Relaxed point defects in Sc4SeS5 (C2/m)

Each is one defect in a periodic cell, named by the atoms that it adds and removes. Nearby atoms may have rearranged, and its site needn't be the most stable one. Unless it was free, the lattice is the bulk crystal's, which may come from another functional.

One Sc vacancy (S25Sc19Se5, charge -1), relaxed in r2SCAN:
49
Lattice="8.0656 -5.5981 -0.0154 -2.0273 -7.4641 7.3779 -6.0383 -5.5981 -7.3625" pbc="T T T"
S -0.825 -9.356 -6.381
Sc 1.569 -9.336 -5.399
Sc -6.415 -7.452 -5.339
S -3.981 -7.443 -4.922
S 1.07 -7.576 -3.778
S 1.027 -14.921 -3.66
S 1.006 -11.197 -3.676
S -2.019 -13.1 -2.428
S -2.014 -9.372 -2.397
S -1.967 -2.002 -2.366
Sc 0.465 -9.255 -2.081
Sc 0.401 -13.037 -2.007
S -1.31 -5.925 -1.914
S 2.939 -9.323 -1.067
S 2.804 -13.028 -1.021
S -5.205 -11.189 -1.001
S 2.965 -5.535 -1.039
Sc -2.7 -11.247 -0.872
Sc 5.399 -5.619 -0.883
Sc -2.681 -14.964 -0.845
Sc -2.826 -7.612 -0.791
Sc 5.47 -9.355 -0.711
Se -0.139 -7.091 -0.356
Se -0.017 -14.913 -0.009
Se -0.048 -11.155 -0.035
Se 0.02 -3.664 0.145
Sc 2.755 -7.334 0.673
Sc -5.383 -13.074 0.849
Sc 2.607 -11.132 0.826
Sc 2.695 -3.762 0.818
Sc 2.584 -14.93 0.868
S -2.881 -13.079 1.008
S -2.962 -9.365 1.012
S 5.209 -7.48 1.034
S -2.957 -5.637 1.075
Sc -0.621 -9.36 2.004
Sc -0.478 -5.549 2
Sc -0.515 -13.063 2.145
S 1.811 -9.138 2.181
S 1.951 -13.019 2.388
S -6.056 -11.219 2.415
S 1.958 -5.625 2.358
S -0.999 -11.116 3.634
S -1.06 -7.461 3.68
S 4.067 -11.205 4.94
Sc -1.547 -9.441 5.386
Sc -1.571 -5.619 5.381
S 0.864 -9.334 6.358
Se -2.006 -7.489 7.358

One Sc vacancy (S25Sc19Se5, charge +1), relaxed in r2SCAN:
49
Lattice="8.0656 -5.5981 -0.0154 -2.0273 -7.4641 7.3779 -6.0383 -5.5981 -7.3625" pbc="T T T"
S -0.827 -9.384 -6.325
S -3.843 -7.295 -5.752
Sc 1.518 -13.07 -5.516
Sc 1.561 -9.36 -5.51
S 1.197 -11.214 -3.749
S -6.939 -9.305 -3.662
S 1.131 -7.536 -3.72
S -1.986 -5.635 -2.464
S -2.031 -1.925 -2.462
S -2.005 -9.404 -2.364
S -2.03 -13.038 -2.314
Sc 0.43 -13.037 -2.037
Sc 0.447 -9.345 -2.044
Sc 0.438 -5.637 -2.034
S 2.88 -13.016 -1.033
S 2.873 -9.348 -1.013
S 2.859 -5.665 -1.027
Sc 5.385 -9.388 -0.884
Sc -2.653 -7.476 -0.874
Sc 5.38 -5.604 -0.947
Sc -2.681 -14.821 -0.635
Sc -2.664 -11.238 -0.647
S -5.385 -11.267 -0.444
Se 0.001 -14.869 -0.006
Se 0.02 -11.167 -0.004
Se 0.003 -7.484 -0.015
Se -0.022 -3.811 -0.013
Sc 2.672 -7.53 0.849
Sc 2.742 -14.636 0.905
Sc 2.678 -11.155 0.876
Sc 2.73 -4.031 0.886
S 5.191 -7.497 0.974
S -2.877 -5.616 1.012
S -2.813 -13.027 1.128
S -2.842 -9.26 1.061
S -5.84 -11.386 1.602
Sc -0.512 -13.035 1.98
Sc -0.454 -9.318 2.046
Sc -0.502 -5.624 2.012
S 1.977 -9.319 2.443
S 1.963 -12.965 2.485
S 1.936 -5.701 2.48
S -0.945 -11.16 3.771
S -0.966 -7.454 3.787
S 3.979 -11.067 5.009
Sc 6.374 -11.167 5.388
Sc -1.672 -9.336 5.408
S 0.646 -9.254 6.948
Se 5.884 -13.069 7.265

One Sc vacancy (S25Sc19Se5, charge +3), relaxed in r2SCAN:
49
Lattice="8.0656 -5.5981 -0.0154 -2.0273 -7.4641 7.3779 -6.0383 -5.5981 -7.3625" pbc="T T T"
S -0.931 -9.333 -6.355
S -3.745 -6.912 -5.858
Sc 1.386 -9.388 -5.504
S 1.22 -11.213 -3.733
S -6.952 -9.297 -3.665
S 1.147 -7.545 -3.705
S 5.96 -7.536 -2.506
S -2.021 -5.637 -2.454
S -1.964 -9.414 -2.361
S -1.957 -13.048 -2.333
Sc 0.393 -5.632 -2.053
Sc 0.497 -13.051 -2.012
Sc 0.478 -9.34 -2.006
S 2.908 -13.065 -0.976
S 2.878 -9.348 -0.969
S 2.794 -5.629 -1
Sc 5.301 -5.602 -1
Sc 5.364 -9.394 -0.868
Sc -2.615 -7.507 -0.855
Sc -2.601 -14.794 -0.665
Sc -2.545 -11.254 -0.664
S -5.359 -11.591 -0.41
Se 7.788 -5.594 -0.138
Se 0.095 -14.956 0.026
Se 0.078 -11.181 0.023
Se 0.002 -7.475 0.009
Se 0.025 -3.723 0.005
Sc 2.653 -4.014 0.843
Sc 2.754 -14.657 0.904
Sc 2.711 -11.138 0.932
Sc 2.631 -7.528 0.89
S 5.137 -7.472 0.965
S -2.848 -5.612 1.015
S -2.69 -13.052 1.116
S -2.865 -9.327 1.06
S -5.768 -11.762 1.538
Sc 7.412 -7.431 1.845
Sc -0.431 -13.044 2.022
Sc -0.455 -9.325 2.049
Sc -0.503 -5.607 2.013
S 2.051 -13.027 2.509
S 1.968 -9.313 2.487
S 1.966 -5.62 2.486
S -0.936 -11.163 3.784
S -0.977 -7.444 3.77
S 3.922 -11.055 4.974
Sc 6.287 -11.191 5.335
Sc -1.771 -9.311 5.351
S 0.666 -8.929 6.928

One Sc vacancy (S25Sc19Se5, atomic moments summing to 0.6 μB), relaxed in r2SCAN:
49
Lattice="8.0656 -5.5981 -0.0154 -2.0273 -7.4641 7.3779 -6.0383 -5.5981 -7.3625" pbc="T T T"
S -0.836 -9.387 -6.335
S -3.823 -7.269 -5.763
Sc 1.522 -13.049 -5.516
Sc 1.602 -9.348 -5.434
S 1.123 -11.237 -3.723
S -6.942 -9.292 -3.694
S 1.07 -7.511 -3.692
S -1.997 -9.382 -2.381
S -1.988 -5.637 -2.432
S -2.014 -1.916 -2.433
S -2.016 -13.07 -2.341
Sc 0.434 -13.054 -2.024
Sc 0.438 -9.353 -2.023
Sc 0.437 -5.635 -2.021
S 2.873 -13.028 -1.027
S 2.874 -9.354 -1.014
S 2.87 -5.675 -1.024
Sc 5.379 -9.384 -0.872
Sc -2.678 -7.497 -0.856
Sc 5.409 -5.578 -0.929
S -5.264 -11.162 -0.818
Sc -2.664 -14.844 -0.655
Sc -2.732 -11.247 -0.716
Se -0.002 -14.895 -0.002
Se 0.014 -11.177 -0.009
Se -0.001 -7.489 -0.005
Se -0.021 -3.806 -0.002
Sc 2.663 -11.211 0.868
Sc -5.369 -9.239 0.875
Sc 2.672 -7.552 0.851
Sc 2.737 -4.024 0.878
S -2.859 -9.297 1.048
S 5.191 -7.497 0.983
S -2.882 -5.622 1.016
S -2.813 -13.033 1.093
Sc -0.513 -13.047 1.973
Sc -0.474 -9.338 2.027
Sc -0.507 -5.628 2.01
S -6.032 -11.25 2.171
S 1.963 -13.032 2.432
S 1.964 -9.348 2.432
S 1.936 -5.707 2.464
S -0.944 -11.167 3.772
S -0.987 -7.479 3.759
S 4.047 -11.088 5.014
Sc 6.5 -11.174 5.41
Sc -1.658 -9.328 5.421
S 0.652 -9.245 6.938
Se 5.925 -13.048 7.294

One Sc vacancy (S25Sc19Se5, charge +2, atomic moments summing to 0.7 μB), relaxed in r2SCAN:
49
Lattice="8.0656 -5.5981 -0.0154 -2.0273 -7.4641 7.3779 -6.0383 -5.5981 -7.3625" pbc="T T T"
S -0.859 -9.374 -6.331
S -3.82 -7.205 -5.777
Sc 1.481 -13.055 -5.515
Sc 1.506 -9.376 -5.505
S 1.202 -11.218 -3.739
S -6.954 -9.308 -3.665
S 1.142 -7.536 -3.719
S -1.992 -5.631 -2.461
S -2.05 -1.926 -2.47
S -1.995 -9.409 -2.368
S -2.022 -13.043 -2.311
Sc 0.449 -13.046 -2.03
Sc 0.455 -9.342 -2.037
Sc 0.429 -5.641 -2.038
S 2.886 -13.031 -1.023
S 2.874 -9.346 -1.005
S 2.844 -5.652 -1.02
Sc 5.382 -9.387 -0.878
Sc -2.635 -7.488 -0.872
Sc 5.361 -5.612 -0.949
Sc -2.627 -11.231 -0.651
Sc -2.661 -14.821 -0.637
S -5.388 -11.364 -0.423
Se 0.024 -14.893 0.007
Se 0.036 -11.17 0.003
Se 0.005 -7.484 -0.008
Se -0.005 -3.788 -0.009
Sc 2.743 -14.642 0.888
Sc 2.688 -11.145 0.881
Sc 2.661 -7.531 0.858
Sc 2.696 -4.017 0.863
S 5.179 -7.491 0.975
S -2.867 -5.616 1.008
S -2.774 -13.032 1.125
S -2.85 -9.273 1.06
S -5.828 -11.462 1.588
Sc -0.48 -13.032 1.999
Sc -0.454 -9.32 2.048
Sc -0.501 -5.621 2.01
S 2.002 -12.986 2.486
S 1.98 -9.32 2.454
S 1.952 -5.674 2.476
S -0.936 -11.163 3.777
S -0.968 -7.446 3.782
S 3.953 -11.068 5.005
Sc 6.343 -11.177 5.369
Sc -1.698 -9.326 5.39
S 0.645 -9.162 6.95
Se 5.851 -13.065 7.26

One Sc vacancy (S25Sc19Se5, charge -1), relaxed in HSE06:
49
Lattice="8.0656 -5.5981 -0.0154 -2.0273 -7.4641 7.3779 -6.0383 -5.5981 -7.3625" pbc="T T T"
S -0.827 -9.352 -6.389
Sc 1.563 -9.357 -5.419
Sc -6.425 -7.452 -5.34
S -4.002 -7.436 -4.944
S 1.064 -7.608 -3.803
S 1.003 -11.202 -3.674
S 1.018 -14.905 -3.647
S -2.003 -13.103 -2.415
S -1.999 -9.371 -2.396
S -1.952 -2 -2.345
Sc 0.468 -9.258 -2.077
Sc 0.406 -13.031 -1.991
S -1.307 -5.933 -1.913
S 2.932 -9.318 -1.057
S 2.806 -13.036 -1
S -5.2 -11.184 -0.992
S 2.992 -5.534 -1.012
Sc -2.691 -11.245 -0.876
Sc 5.419 -5.615 -0.871
Sc -2.677 -14.966 -0.84
Sc -2.817 -7.624 -0.791
Sc 5.466 -9.35 -0.7
Se -0.139 -7.061 -0.361
Se -0.019 -14.913 -0.007
Se -0.047 -11.151 -0.023
Se 0.011 -3.663 0.145
Sc 2.771 -7.339 0.679
Sc -5.38 -13.068 0.847
Sc 2.608 -11.125 0.822
Sc 2.69 -3.763 0.822
Sc 2.576 -14.938 0.871
S -2.873 -13.074 0.993
S -2.967 -9.374 1.004
S 5.22 -7.476 1.024
S -2.95 -5.645 1.051
Sc -0.635 -9.356 2.005
Sc -0.498 -5.531 2.009
Sc -0.529 -13.072 2.155
S 1.785 -9.135 2.164
S 1.929 -5.636 2.337
S 1.932 -13.015 2.363
S -6.079 -11.224 2.406
S -1 -11.103 3.613
S -1.059 -7.457 3.681
S 4.09 -11.205 4.957
Sc -1.537 -9.449 5.382
Sc -1.558 -5.612 5.386
S 0.861 -9.336 6.374
Se -1.994 -7.498 7.349

One Sc vacancy (S25Sc19Se5, charge -2, atomic moments summing to 0.6 μB), relaxed in HSE06:
49
Lattice="8.0656 -5.5981 -0.0154 -2.0273 -7.4641 7.3779 -6.0383 -5.5981 -7.3625" pbc="T T T"
S -0.848 -9.318 -6.372
Sc 1.555 -9.346 -5.382
Sc -6.493 -7.499 -5.4
S -4.062 -7.481 -4.985
S 1.027 -7.575 -3.77
S 1.014 -11.214 -3.683
S -7.039 -9.334 -3.66
S -1.954 -13.067 -2.379
S -1.973 -9.335 -2.37
S -2.124 -5.601 -2.421
S -1.965 -1.877 -2.366
Sc 0.476 -13.047 -1.988
Sc 0.476 -9.236 -2.013
S 2.877 -13.059 -0.988
S -5.176 -11.2 -0.979
S 2.889 -9.345 -1.019
S 2.957 -5.588 -0.986
Sc -2.659 -14.942 -0.835
Sc -2.659 -11.202 -0.831
Sc 5.395 -9.289 -0.798
Sc -2.677 -7.503 -0.789
Sc 5.388 -5.599 -0.826
Se 0.009 -14.924 0.001
Se 0.002 -11.199 -0.011
Se -0.036 -7.422 -0.023
Se -0.03 -3.743 0.018
Sc 2.651 -7.403 0.762
Sc 2.662 -3.782 0.772
Sc -5.386 -13.085 0.861
Sc 2.65 -11.176 0.862
Sc -5.414 -9.333 0.879
S -2.868 -13.07 1.003
S -2.91 -9.348 1.014
S 5.174 -7.457 1.031
S -2.899 -5.601 1.03
Sc -0.448 -9.293 1.955
Sc -0.46 -5.604 1.95
Sc -0.52 -13.053 2.176
S 1.951 -13.056 2.394
S -6.079 -11.224 2.401
S 1.989 -9.284 2.354
S 1.959 -5.594 2.382
S -0.999 -11.074 3.591
S -1.013 -7.448 3.694
S 4.097 -11.194 4.982
Sc -1.549 -9.429 5.344
Sc -1.548 -5.608 5.386
S 0.868 -9.328 6.36
Se -1.997 -7.488 7.363

One Sc vacancy (S25Sc19Se5, charge -3), relaxed in HSE06:
49
Lattice="8.0656 -5.5981 -0.0154 -2.0273 -7.4641 7.3779 -6.0383 -5.5981 -7.3625" pbc="T T T"
S -0.85 -9.319 -6.368
Sc 1.555 -9.344 -5.385
Sc -6.503 -7.505 -5.404
S -4.069 -7.488 -4.999
S 1.035 -7.577 -3.773
S 1.019 -11.209 -3.682
S -7.045 -9.332 -3.65
S -1.955 -13.061 -2.364
S -1.952 -9.337 -2.384
S -2.192 -5.596 -2.396
S -1.95 -1.865 -2.375
Sc 0.482 -13.038 -1.981
Sc 0.482 -9.221 -1.998
S 2.853 -13.068 -0.982
S -5.173 -11.201 -0.982
S 2.861 -9.331 -0.997
S 2.96 -5.598 -0.981
Sc -2.646 -7.382 -0.894
Sc -2.646 -3.81 -0.888
Sc -2.658 -14.941 -0.83
Sc -2.656 -11.167 -0.827
Sc 5.382 -5.627 -0.806
Se 0.002 -14.921 0
Se -0.005 -11.201 0.001
Se -0.022 -7.442 0.026
Se -0.02 -3.736 0.04
Sc 2.651 -11.176 0.85
Sc 2.666 -7.42 0.774
Sc 2.652 -3.79 0.777
Sc -5.387 -13.08 0.879
Sc -5.392 -9.316 0.864
S -2.87 -13.065 1.003
S -2.902 -9.324 0.993
S 5.186 -7.479 1.016
S -2.907 -5.6 1.037
Sc -0.464 -5.608 1.941
Sc -0.452 -9.296 1.963
Sc -0.524 -13.052 2.179
S 1.975 -16.799 2.364
S 1.946 -13.055 2.393
S 1.994 -9.302 2.369
S 1.953 -5.597 2.393
S -0.995 -11.08 3.598
S -1.012 -7.451 3.704
S 4.098 -11.205 4.998
Sc -1.556 -9.443 5.352
Sc -1.548 -5.607 5.388
S 0.871 -9.325 6.368
Se -1.994 -7.488 7.364
